Relaxed structures from a DFT study of CHCHCCCH adsorbed on Co/Si-terminated CoSi(100)

They can include metastable forms and reference structures, such as a clean host or a free molecule. Learned potentials proposed many of the starting structures, and made any amorphous part.

A slab (C5Co48H3Si48), relaxed in rev-vdW-DF2 with the first 48 atoms held:
104
Lattice="12.4992 0 0 -3.1248 9.3744 0 0 0 25" pbc="T T F"
Co 0 2.219 6
Co 6.25 2.219 6
Co 3.125 5.344 6
Co 9.374 5.344 6
Co 0 8.469 6
Co 6.25 8.469 6
Si 0.983 0 6.055
Si 7.232 0 6.055
Si 4.107 3.125 6.055
Si 10.357 3.125 6.055
Si 0.983 6.25 6.055
Si 7.232 6.25 6.055
Si 4.687 0.58 6.874
Si 10.937 0.58 6.874
Co 2.468 1.562 6.929
Co 8.718 1.562 6.929
Si 1.562 3.704 6.874
Si 7.812 3.704 6.874
Co -0.657 4.687 6.929
Co 5.593 4.687 6.929
Si -1.562 6.829 6.874
Si 4.687 6.829 6.874
Co 2.468 7.812 6.929
Co 8.718 7.812 6.929
Co 4.687 2.468 8.21
Co 10.937 2.468 8.21
Co 1.562 5.593 8.21
Co 7.812 5.593 8.21
Co -1.562 8.718 8.21
Co 4.687 8.718 8.21
Si 0.58 1.562 8.264
Si 6.829 1.562 8.264
Si 3.704 4.687 8.264
Si 9.954 4.687 8.264
Si 0.58 7.812 8.264
Si 6.829 7.812 8.264
Co 5.344 0 9.139
Co 11.594 0 9.139
Si 3.125 0.983 9.084
Si 9.374 0.983 9.084
Co 2.219 3.125 9.139
Co 8.469 3.125 9.139
Si 0 4.107 9.084
Si 6.25 4.107 9.084
Co -0.906 6.25 9.139
Co 5.344 6.25 9.139
Si 3.125 7.232 9.084
Si 9.374 7.232 9.084
Co 0.011 2.221 10.418
Co 6.278 2.236 10.433
Co 3.124 5.339 10.416
Co 9.373 5.332 10.446
Co 0.017 8.464 10.418
Co 6.254 8.465 10.392
Si 0.984 0.002 10.488
Si 7.232 0.015 10.479
Si 4.114 3.136 10.494
Si 10.353 3.117 10.514
Si 0.981 6.249 10.494
Si 7.233 6.211 10.515
Si 4.691 0.576 11.3
Si 10.947 0.578 11.294
Co 2.481 1.54 11.305
Co 8.735 1.54 11.323
Si 1.565 3.694 11.299
Si 7.83 3.715 11.332
Co -0.643 4.652 11.316
Si -1.543 6.814 11.289
Si 4.661 6.809 11.309
Co 2.479 7.8 11.305
Co 8.74 7.775 11.305
Co 5.614 4.674 11.368
Co 10.974 2.433 12.623
Co 4.736 2.481 12.593
Co 1.605 5.62 12.61
Si 6.795 7.841 12.607
Co -1.496 8.733 12.594
Co 4.724 8.756 12.577
Si 3.726 4.692 12.808
Co 7.852 5.663 12.76
Si 0.62 1.542 12.866
Si 6.864 1.548 12.867
Si 10.013 4.638 12.889
Si 0.617 7.808 12.855
Co 2.218 3.083 13.397
Co 8.49 3.07 13.422
Co -0.895 6.192 13.396
Co 2.206 9.341 13.418
Co 8.485 9.265 13.415
Si 3.215 0.962 13.468
Si 0.096 4.048 13.468
Co 5.265 6.274 13.518
Si 3.184 7.241 13.479
Si 9.53 7.174 13.458
Si 6.358 3.953 13.554
Si 9.393 0.946 13.673
C 7.191 6.698 14.43
C 7.617 8.069 14.585
C 5.667 4.869 15.035
C 7.257 9.366 15.026
C 6.236 6.115 15.349
H 4.874 4.463 15.673
H 10.696 0.444 15.972
H 5.94 6.686 16.236

A slab (C5Co48H3Si48), relaxed in rev-vdW-DF2 with the first 48 atoms held:
104
Lattice="12.4992 0 0 -3.1248 9.3744 0 0 0 25" pbc="T T F"
Co 0 2.219 6
Co 6.25 2.219 6
Co 3.125 5.344 6
Co 9.374 5.344 6
Co 0 8.469 6
Co 6.25 8.469 6
Si 0.983 0 6.055
Si 7.232 0 6.055
Si 4.107 3.125 6.055
Si 10.357 3.125 6.055
Si 0.983 6.25 6.055
Si 7.232 6.25 6.055
Si 4.687 0.58 6.874
Si 10.937 0.58 6.874
Co 2.468 1.562 6.929
Co 8.718 1.562 6.929
Si 1.562 3.704 6.874
Si 7.812 3.704 6.874
Co -0.657 4.687 6.929
Co 5.593 4.687 6.929
Si -1.562 6.829 6.874
Si 4.687 6.829 6.874
Co 2.468 7.812 6.929
Co 8.718 7.812 6.929
Co 4.687 2.468 8.21
Co 10.937 2.468 8.21
Co 1.562 5.593 8.21
Co 7.812 5.593 8.21
Co -1.562 8.718 8.21
Co 4.687 8.718 8.21
Si 0.58 1.562 8.264
Si 6.829 1.562 8.264
Si 3.704 4.687 8.264
Si 9.954 4.687 8.264
Si 0.58 7.812 8.264
Si 6.829 7.812 8.264
Co 5.344 0 9.139
Co 11.594 0 9.139
Si 3.125 0.983 9.084
Si 9.374 0.983 9.084
Co 2.219 3.125 9.139
Co 8.469 3.125 9.139
Si 0 4.107 9.084
Si 6.25 4.107 9.084
Co -0.906 6.25 9.139
Co 5.344 6.25 9.139
Si 3.125 7.232 9.084
Si 9.374 7.232 9.084
Co 0.011 2.221 10.424
Co 6.26 2.225 10.425
Co 3.131 5.336 10.412
Co 9.375 5.335 10.424
Co 0.013 8.466 10.425
Co 6.276 8.478 10.416
Si 0.989 0.011 10.502
Si 7.24 0.013 10.478
Si 4.103 3.107 10.531
Si 10.356 3.127 10.492
Si 0.979 6.245 10.472
Si 7.231 6.244 10.492
Si 4.695 0.556 11.3
Si 10.961 0.581 11.294
Co 8.747 1.563 11.301
Si 1.57 3.688 11.313
Si 7.804 3.683 11.347
Co -0.653 4.655 11.317
Co 5.588 4.657 11.346
Si -1.565 6.806 11.301
Si 4.696 6.846 11.261
Co 2.491 7.779 11.28
Co 8.735 7.784 11.307
Co 2.493 1.54 11.379
Co 10.986 2.501 12.62
Co 1.579 5.632 12.576
Co 7.856 5.61 12.612
Co -1.526 8.711 12.606
Co 4.763 8.766 12.581
Co 4.771 2.39 12.675
Si 6.911 1.504 12.81
Si 9.944 4.63 12.837
Si 3.702 4.806 12.78
Si 0.608 7.755 12.829
Si 0.635 1.608 12.859
Si 6.893 7.826 12.87
Co 5.318 6.305 13.347
Si 9.508 0.923 13.445
Co -0.936 6.173 13.414
Si 3.227 7.221 13.446
Co 2.242 9.268 13.376
Co 8.503 9.344 13.383
Si 3.195 0.735 13.544
Co 2.271 3.219 13.498
Si 0.105 4.086 13.489
Si 9.455 7.188 13.468
Co 8.402 2.991 13.603
Si 6.306 4.237 13.56
C 3.907 2.879 14.541
C 5.278 3.108 14.67
C 2.927 1.943 14.946
C 7.535 2.384 15.226
C 6.21 2.436 15.569
H 2.468 1.867 15.935
H 8.21 1.895 15.944
H 5.838 2.059 16.53

A slab (C5Co48H3Si48), relaxed in rev-vdW-DF2 with the first 48 atoms held:
104
Lattice="12.4992 0 0 -3.1248 9.3744 0 0 0 25" pbc="T T F"
Co 0 2.219 6
Co 6.25 2.219 6
Co 3.125 5.344 6
Co 9.374 5.344 6
Co 0 8.469 6
Co 6.25 8.469 6
Si 0.983 0 6.055
Si 7.232 0 6.055
Si 4.107 3.125 6.055
Si 10.357 3.125 6.055
Si 0.983 6.25 6.055
Si 7.232 6.25 6.055
Si 4.687 0.58 6.874
Si 10.937 0.58 6.874
Co 2.468 1.562 6.929
Co 8.718 1.562 6.929
Si 1.562 3.704 6.874
Si 7.812 3.704 6.874
Co -0.657 4.687 6.929
Co 5.593 4.687 6.929
Si -1.562 6.829 6.874
Si 4.687 6.829 6.874
Co 2.468 7.812 6.929
Co 8.718 7.812 6.929
Co 4.687 2.468 8.21
Co 10.937 2.468 8.21
Co 1.562 5.593 8.21
Co 7.812 5.593 8.21
Co -1.562 8.718 8.21
Co 4.687 8.718 8.21
Si 0.58 1.562 8.264
Si 6.829 1.562 8.264
Si 3.704 4.687 8.264
Si 9.954 4.687 8.264
Si 0.58 7.812 8.264
Si 6.829 7.812 8.264
Co 5.344 0 9.139
Co 11.594 0 9.139
Si 3.125 0.983 9.084
Si 9.374 0.983 9.084
Co 2.219 3.125 9.139
Co 8.469 3.125 9.139
Si 0 4.107 9.084
Si 6.25 4.107 9.084
Co -0.906 6.25 9.139
Co 5.344 6.25 9.139
Si 3.125 7.232 9.084
Si 9.374 7.232 9.084
Co 0.011 2.218 10.414
Co 6.255 2.216 10.426
Co 9.405 5.349 10.417
Co 3.13 5.351 10.413
Co 6.242 8.449 10.433
Co 0.012 8.465 10.433
Si 4.106 3.128 10.493
Si 10.359 3.131 10.476
Si 7.252 6.229 10.45
Si 0.984 6.268 10.5
Si -2.142 9.371 10.504
Si 4.1 9.362 10.526
Si 4.68 0.582 11.301
Si 10.93 0.585 11.279
Co 2.471 1.544 11.306
Co 8.712 1.533 11.304
Si 1.562 3.699 11.293
Si 7.812 3.68 11.291
Co -0.635 4.664 11.302
Co 5.59 4.685 11.33
Si -1.545 6.82 11.315
Si 4.668 6.819 11.332
Co 2.509 7.798 11.344
Co 8.766 7.78 11.339
Co 4.726 2.499 12.612
Co 10.978 2.508 12.576
Co 1.606 5.624 12.602
Co 7.861 5.575 12.553
Si 6.877 7.702 12.609
Co -1.566 8.728 12.636
Si 3.722 4.662 12.798
Si 9.989 4.682 12.845
Co 4.775 8.681 12.779
Si 0.599 1.558 12.853
Si 6.859 1.556 12.885
Si 0.575 7.823 12.872
Co 5.29 0.007 13.406
Co 11.509 0.015 13.449
Co 2.199 3.086 13.401
Co 8.459 3.102 13.416
Co -0.903 6.188 13.411
Si 3.185 0.968 13.467
Si 9.433 1.052 13.467
Si 6.354 4.045 13.489
Si 0.1 4.071 13.457
Co 5.382 6.111 13.514
Si 9.474 7.134 13.632
Si 3.03 7.262 13.6
C 5.802 8.062 14.46
C 7.197 8.413 14.562
C 3.993 6.494 15.014
C 8.469 7.996 15
C 5.243 7.056 15.338
H 3.581 5.683 15.622
H 8.892 8.238 15.982
H 5.821 6.728 16.209

A slab (C5Co48H3Si48), relaxed in rev-vdW-DF2 with the first 48 atoms held:
104
Lattice="12.4992 0 0 -3.1248 9.3744 0 0 0 25" pbc="T T F"
Co 0 2.219 6
Co 6.25 2.219 6
Co 3.125 5.344 6
Co 9.374 5.344 6
Co 0 8.469 6
Co 6.25 8.469 6
Si 0.983 0 6.055
Si 7.232 0 6.055
Si 4.107 3.125 6.055
Si 10.357 3.125 6.055
Si 0.983 6.25 6.055
Si 7.232 6.25 6.055
Si 4.687 0.58 6.874
Si 10.937 0.58 6.874
Co 2.468 1.562 6.929
Co 8.718 1.562 6.929
Si 1.562 3.704 6.874
Si 7.812 3.704 6.874
Co -0.657 4.687 6.929
Co 5.593 4.687 6.929
Si -1.562 6.829 6.874
Si 4.687 6.829 6.874
Co 2.468 7.812 6.929
Co 8.718 7.812 6.929
Co 4.687 2.468 8.21
Co 10.937 2.468 8.21
Co 1.562 5.593 8.21
Co 7.812 5.593 8.21
Co -1.562 8.718 8.21
Co 4.687 8.718 8.21
Si 0.58 1.562 8.264
Si 6.829 1.562 8.264
Si 3.704 4.687 8.264
Si 9.954 4.687 8.264
Si 0.58 7.812 8.264
Si 6.829 7.812 8.264
Co 5.344 0 9.139
Co 11.594 0 9.139
Si 3.125 0.983 9.084
Si 9.374 0.983 9.084
Co 2.219 3.125 9.139
Co 8.469 3.125 9.139
Si 0 4.107 9.084
Si 6.25 4.107 9.084
Co -0.906 6.25 9.139
Co 5.344 6.25 9.139
Si 3.125 7.232 9.084
Si 9.374 7.232 9.084
Co 0.007 2.219 10.401
Co 6.26 2.217 10.43
Co 3.14 5.332 10.421
Co 9.391 5.362 10.432
Co 0.03 8.463 10.402
Co 6.261 8.469 10.429
Si 4.108 3.125 10.495
Si 10.352 3.139 10.476
Si 0.99 6.234 10.492
Si 7.237 6.268 10.51
Si -2.138 9.355 10.475
Si 4.108 9.373 10.498
Si 4.704 0.561 11.3
Si 10.924 0.584 11.318
Co 2.488 1.529 11.312
Co 8.724 1.552 11.31
Si 1.578 3.671 11.338
Si 7.812 3.71 11.304
Co -0.643 4.657 11.316
Co 5.603 4.661 11.317
Si -1.543 6.821 11.285
Si 4.687 6.811 11.303
Co 2.491 7.774 11.306
Co 8.717 7.839 11.403
Si 0.571 1.556 12.644
Co 4.718 2.482 12.62
Co 10.963 2.515 12.57
Co 1.593 5.553 12.595
Co 7.857 5.625 12.62
Co -1.506 8.703 12.562
Co 4.74 8.738 12.615
Si 6.859 7.839 12.842
Si 6.855 1.558 12.855
Si 3.708 4.622 12.888
Si 9.973 4.692 12.871
Si 0.632 7.78 12.853
Co 8.445 3.096 13.419
Co -0.889 6.217 13.373
Co 5.329 6.201 13.396
Co 2.237 9.308 13.393
Si 3.247 0.865 13.458
Si 9.423 1 13.482
Si 6.333 4.084 13.468
Si 3.212 7.165 13.464
Co 11.596 0.129 13.614
Co 2.186 2.917 13.564
Si -0.039 4.095 13.582
Si 9.507 7.135 13.566
C 0.297 1.012 15.11
C 0.937 3.493 15.053
C 8.745 7.991 15.086
C 1.154 2.134 15.401
C 9.293 9.203 15.439
H 7.904 7.569 15.649
H 1.406 4.25 15.691
H 1.818 1.946 16.256

A slab (C5Co48H3Si48), relaxed in rev-vdW-DF2 with the first 48 atoms held:
104
Lattice="12.4992 0 0 -3.1248 9.3744 0 0 0 25" pbc="T T F"
Co 0 2.219 6
Co 6.25 2.219 6
Co 3.125 5.344 6
Co 9.374 5.344 6
Co 0 8.469 6
Co 6.25 8.469 6
Si 0.983 0 6.055
Si 7.232 0 6.055
Si 4.107 3.125 6.055
Si 10.357 3.125 6.055
Si 0.983 6.25 6.055
Si 7.232 6.25 6.055
Si 4.687 0.58 6.874
Si 10.937 0.58 6.874
Co 2.468 1.562 6.929
Co 8.718 1.562 6.929
Si 1.562 3.704 6.874
Si 7.812 3.704 6.874
Co -0.657 4.687 6.929
Co 5.593 4.687 6.929
Si -1.562 6.829 6.874
Si 4.687 6.829 6.874
Co 2.468 7.812 6.929
Co 8.718 7.812 6.929
Co 4.687 2.468 8.21
Co 10.937 2.468 8.21
Co 1.562 5.593 8.21
Co 7.812 5.593 8.21
Co -1.562 8.718 8.21
Co 4.687 8.718 8.21
Si 0.58 1.562 8.264
Si 6.829 1.562 8.264
Si 3.704 4.687 8.264
Si 9.954 4.687 8.264
Si 0.58 7.812 8.264
Si 6.829 7.812 8.264
Co 5.344 0 9.139
Co 11.594 0 9.139
Si 3.125 0.983 9.084
Si 9.374 0.983 9.084
Co 2.219 3.125 9.139
Co 8.469 3.125 9.139
Si 0 4.107 9.084
Si 6.25 4.107 9.084
Co -0.906 6.25 9.139
Co 5.344 6.25 9.139
Si 3.125 7.232 9.084
Si 9.374 7.232 9.084
Co 0.016 2.216 10.422
Co 6.272 2.228 10.428
Co 3.133 5.341 10.422
Co 9.38 5.355 10.446
Co 0.015 8.461 10.419
Co 6.252 8.456 10.403
Si 0.983 0 10.495
Si 7.231 0.004 10.477
Si 4.112 3.136 10.493
Si 10.36 3.132 10.496
Si 0.986 6.249 10.495
Si 7.236 6.228 10.518
Si 4.689 0.567 11.298
Si 10.955 0.593 11.279
Co 2.48 1.537 11.306
Co 8.735 1.544 11.287
Si 1.57 3.691 11.299
Si 7.826 3.708 11.308
Co -0.635 4.652 11.315
Si -1.531 6.815 11.292
Si 4.675 6.814 11.317
Co 2.488 7.793 11.311
Co 5.609 4.681 11.372
Co 8.729 7.809 11.373
Co 4.723 2.469 12.588
Co 10.988 2.456 12.61
Co 1.621 5.617 12.611
Si 6.803 7.848 12.642
Co -1.511 8.724 12.6
Co 4.728 8.762 12.6
Co 7.844 5.6 12.725
Si 6.855 1.545 12.838
Si 3.74 4.7 12.826
Si 0.606 1.51 12.883
Si 10.003 4.662 12.881
Si 0.618 7.807 12.851
Si 9.416 0.973 13.445
Co 2.215 3.074 13.393
Co 8.49 3.061 13.398
Co -0.865 6.181 13.398
Co 2.205 9.332 13.421
Si 3.204 0.945 13.462
Si 6.347 3.922 13.531
Si 0.11 4.047 13.467
Co 5.334 6.301 13.549
Si 9.579 7.144 13.525
Si 3.204 7.23 13.488
Co 8.403 9.279 13.556
C 7.289 6.525 14.437
C 8.162 7.681 14.772
C 5.648 4.824 15.011
C 8.059 8.923 15.331
C 6.341 5.995 15.373
H 4.838 4.446 15.642
H 7.605 9.339 16.232
H 6.139 6.535 16.306
